Relaxed surfaces of Cu2HgI4 (P-42m)

Miller indices refer to the conventional cell with roughly a = 6.1 Å, c = 6.3 Å. A slab's termination, or an adsorbate's site, needn't be the most stable one. Unless it was free, the lattice is the bulk crystal's, which may come from another functional.

A (110) slab (8 Cu, 4 Hg and 16 I atoms), relaxed in r2SCAN+rVV10 with the first 14 atoms held:
28
Lattice="6.1148 0 0 0 8.4731 0 0 0 29.2947" pbc="T T F"
I 4.617 1.932 11.377
Hg 3.057 4.237 11.377
I 4.617 6.542 11.377
I 1.497 0 13.308
Cu 0 2.118 13.495
Cu 0 6.355 13.495
I 1.497 4.237 13.682
Hg 3.057 0 15.613
I 4.617 2.305 15.613
I 4.617 6.168 15.613
I 1.497 4.237 17.545
Cu 0 2.118 17.731
Cu 0 6.355 17.731
I 1.497 0 17.918
I 4.677 2.351 6.98
I 4.677 6.123 6.98
Hg 3.573 0 7.738
I 1.473 4.237 9.051
Cu 6.004 2.193 9.191
Cu 6.004 6.281 9.191
I 1.336 0 9.356
I 4.646 1.924 19.859
Hg 3.017 4.237 19.941
I 4.646 6.55 19.859
Cu 0.509 2.042 21.393
Cu 0.509 6.431 21.393
I 1.653 0 22.233
I 1.407 4.237 22.304

A (001) slab (6 Cu, 3 Hg and 12 I atoms), relaxed in r2SCAN+rVV10:
21
Lattice="5.9914 0 0 0 5.9914 0 0 0 32.6243" pbc="T T F"
I 1.58 1.213 8.276
I 4.412 4.778 8.276
Cu 0 2.996 8.429
Hg 2.996 2.996 9.974
I 4.604 1.402 11.677
I 1.388 4.59 11.677
Cu 2.996 0 13.158
Cu 0 2.996 13.181
I 1.382 1.374 14.661
I 4.61 4.618 14.661
Hg 2.996 2.996 16.312
I 4.618 1.382 17.964
I 1.374 4.61 17.964
Cu 2.996 0 19.444
Cu 0 2.996 19.466
I 1.402 1.388 20.947
I 4.59 4.604 20.947
Hg 2.996 2.996 22.65
Cu 2.996 0 24.196
I 4.778 1.58 24.348
I 1.213 4.412 24.348

A (111) slab (8 Cu, 4 Hg and 16 I atoms), relaxed in r2SCAN+rVV10 with the first 10 atoms held:
28
Lattice="8.4731 0 0 4.2366 7.439 0 0 0 28.3274" pbc="T T F"
Hg 4.237 2.714 13.216
Cu 6.355 6.433 13.216
Cu 10.591 6.433 13.216
I 8.473 0.331 13.916
I 6.542 3.996 14.105
I 10.405 3.996 14.105
I 4.237 0.119 14.223
Hg 8.473 0.301 16.699
Cu 6.355 4.021 16.699
Cu 10.591 4.021 16.699
I 8.437 6.999 7.148
Hg 8.188 4.97 8.996
I 8.548 2.397 9.649
Cu 4.175 0.127 9.756
Cu 6.324 1.363 10.165
I 4.201 2.717 10.318
I 10.683 6.322 10.652
I 6.203 6.498 10.665
I 8.471 5.258 17.547
I 2.316 1.599 17.644
I 6.119 1.574 17.601
I 4.231 5.137 17.704
Cu 6.29 2.328 20.026
Cu 2.462 1.65 20.219
Hg 7.518 4.669 20.196
I 8.543 2.196 21.224
I 4.268 3.236 21.156
I 7.129 6.937 21.601

A (110) slab (12 Cu, 6 Hg and 24 I atoms), relaxed in r2SCAN+rVV10 with the first 14 atoms held:
42
Lattice="6.1148 0 0 0 8.4731 0 0 0 37.7679" pbc="T T F"
Hg 3.057 0 15.613
I 4.617 2.305 15.613
I 4.617 6.168 15.613
I 1.497 4.237 17.545
Cu 0 2.118 17.731
Cu 0 6.355 17.731
I 1.497 0 17.918
I 4.617 1.932 19.85
Hg 3.057 4.237 19.85
I 4.617 6.542 19.85
I 1.497 0 21.781
Cu 0 2.118 21.968
Cu 0 6.355 21.968
I 1.497 4.237 22.155
I 4.667 2.336 6.889
I 4.667 6.137 6.889
Hg 3.553 0 7.684
I 1.452 4.237 8.908
Cu 5.987 2.188 9.103
Cu 5.987 6.285 9.103
I 1.327 0 9.308
Hg 2.957 4.237 11.249
I 4.63 1.962 11.304
I 4.63 6.511 11.304
I 1.441 0 13.299
Cu 6.071 2.118 13.465
Cu 6.071 6.355 13.465
I 1.446 4.237 13.617
Hg 3.015 0 24.148
I 4.682 2.279 24.128
I 4.682 6.194 24.128
I 1.493 4.237 26.154
Cu 6.113 2.123 26.288
Cu 6.113 6.35 26.288
I 1.483 0 26.498
I 4.634 1.925 28.413
I 4.634 6.548 28.413
Hg 3.012 4.237 28.552
Cu 0.494 2.041 29.951
Cu 0.494 6.432 29.951
I 1.65 0 30.778
I 1.371 4.237 30.89
